Relaxed structures from a DFT study of these cases:
- pseudomorphic Co on monolayer h-BN
- Co (P63/mmc)

They can include metastable forms and reference structures, such as a clean host or a free molecule. Learned potentials proposed many of the starting structures, and made any amorphous part.

A clean slab (BN), relaxed in r2SCAN+rVV10:
2
Lattice="2.4995 0 0 1.2497 2.1646 0 0 0 22" pbc="T T F"
B 0 0 2
N 1.25 0.722 2

Whole layers (BCoN, net moment 1.9 μB), relaxed in r2SCAN+rVV10:
3
Lattice="2.4995 0 0 1.2497 2.1646 0 0 0 22" pbc="T T F"
N 1.354 0.661 1.341
B 1.354 2.105 1.348
Co 2.291 1.563 4.751

Whole layers (BCoN, net moment 1.9 μB), relaxed in r2SCAN+rVV10:
3
Lattice="2.4995 0 0 1.2497 2.1646 0 0 0 22" pbc="T T F"
B 2.535 0.421 1.647
N 1.286 1.143 1.636
Co 1.178 1.322 4.757

Whole layers (BCoN, net moment 1.9 μB), relaxed in r2SCAN+rVV10:
3
Lattice="2.4995 0 0 1.2497 2.1646 0 0 0 22" pbc="T T F"
B 0.283 0.117 1.566
N 1.533 0.839 1.554
Co 1.309 0.848 4.66

A clean slab (BN), relaxed in PBEsol:
2
Lattice="2.5037 0 0 1.2518 2.1683 0 0 0 22.037" pbc="T T F"
B 0 0 2.003
N 1.252 0.723 2.003

Whole layers (BCoN, net moment 1.9 μB), relaxed in PBEsol:
3
Lattice="2.5037 0 0 1.2518 2.1683 0 0 0 22.037" pbc="T T F"
B 2.503 0 1.636
N 1.251 0.723 1.619
Co 1.253 0.723 4.678

A clean slab (BN), relaxed in rev-vdW-DF2:
2
Lattice="2.5093 0 0 1.2547 2.1731 0 0 0 22.0862" pbc="T T F"
B 0 0 2.008
N 1.255 0.724 2.008

Whole layers (BCoN, net moment 1.9 μB), relaxed in rev-vdW-DF2:
3
Lattice="2.5093 0 0 1.2547 2.1731 0 0 0 22.0862" pbc="T T F"
B 2.509 0 1.576
N 1.254 0.724 1.568
Co 1.256 0.724 4.806

Whole layers (BCoN, net moment 1.9 μB), relaxed in r2SCAN+rVV10:
3
Lattice="2.4995 0 0 1.2497 2.1646 0 0 0 22" pbc="T T F"
N 1.181 0.721 1.598
B 3.681 2.163 1.609
Co 1.387 0.724 4.713

Whole layers (BCo2N, net moment 3.5 μB), relaxed in r2SCAN+rVV10:
4
Lattice="2.4995 0 0 1.2497 2.1646 0 0 0 22" pbc="T T F"
N 1.667 1.022 1.997
B 0.417 0.301 2.1
Co 1.666 1.022 4.161
Co 0.416 0.3 6.033

Whole layers (BCo2N, net moment 3.5 μB), relaxed in r2SCAN+rVV10:
4
Lattice="2.4995 0 0 1.2497 2.1646 0 0 0 22" pbc="T T F"
N 1.667 1.203 1.998
B 0.417 0.481 2.099
Co 1.666 1.202 4.163
Co 2.916 1.924 6.031

Whole layers (BCo2N, net moment 3.3 μB), relaxed in PBEsol:
4
Lattice="2.5037 0 0 1.2518 2.1683 0 0 0 22.037" pbc="T T F"
N 1.289 0.724 2.109
B 0.037 0.001 2.234
Co 1.289 0.724 4.202
Co 0.037 0.001 6.066

Whole layers (BCo2N, net moment 3.3 μB), relaxed in rev-vdW-DF2:
4
Lattice="2.5093 0 0 1.2547 2.1731 0 0 0 22.0862" pbc="T T F"
N 1.292 0.726 2.086
B 0.037 0.001 2.189
Co 1.292 0.726 4.242
Co 0.037 0.001 6.127

Whole layers (BCo3N, net moment 5.5 μB), relaxed in r2SCAN+rVV10:
5
Lattice="2.4995 0 0 1.2497 2.1646 0 0 0 22" pbc="T T F"
N 1.287 0.723 2.044
B 0.037 0.001 2.151
Co 1.286 0.723 4.203
Co 0.037 0.001 6.151
Co 2.537 1.445 8.105

Whole layers (BCo3N, net moment 5.2 μB), relaxed in r2SCAN+rVV10:
5
Lattice="2.4995 0 0 1.2497 2.1646 0 0 0 22" pbc="T T F"
N 1.412 0.795 2.079
B 0.163 0.074 2.183
Co 1.413 0.796 4.245
Co 0.164 0.074 6.182
Co 1.408 0.793 8.104

Whole layers (BCo3N, net moment 5.5 μB), relaxed in r2SCAN+rVV10:
5
Lattice="2.4995 0 0 1.2497 2.1646 0 0 0 22" pbc="T T F"
N 1.287 0.722 2.039
B 0.038 0 2.139
Co 1.287 0.723 4.214
Co 2.536 1.446 6.147
Co 0.036 0.003 8.111

Whole layers (BCo3N, net moment 5.2 μB), relaxed in r2SCAN+rVV10:
5
Lattice="2.4995 0 0 1.2497 2.1646 0 0 0 22" pbc="T T F"
N 1.162 0.651 2.077
B 3.661 2.094 2.178
Co 1.162 0.651 4.249
Co 2.411 1.372 6.182
Co 1.162 0.651 8.104

Whole layers (BCo3N, net moment 4.8 μB), relaxed in PBEsol:
5
Lattice="2.5037 0 0 1.2518 2.1683 0 0 0 22.037" pbc="T T F"
N 1.289 0.724 2.116
B 0.037 0.001 2.244
Co 1.289 0.724 4.194
Co 0.037 0.001 6.117
Co 1.289 0.724 8.02

Whole layers (BCo3N, net moment 4.9 μB), relaxed in rev-vdW-DF2:
5
Lattice="2.5093 0 0 1.2547 2.1731 0 0 0 22.0862" pbc="T T F"
N 1.292 0.725 2.079
B 0.037 0.001 2.186
Co 1.292 0.726 4.218
Co 0.037 0.002 6.162
Co 1.292 0.726 8.095
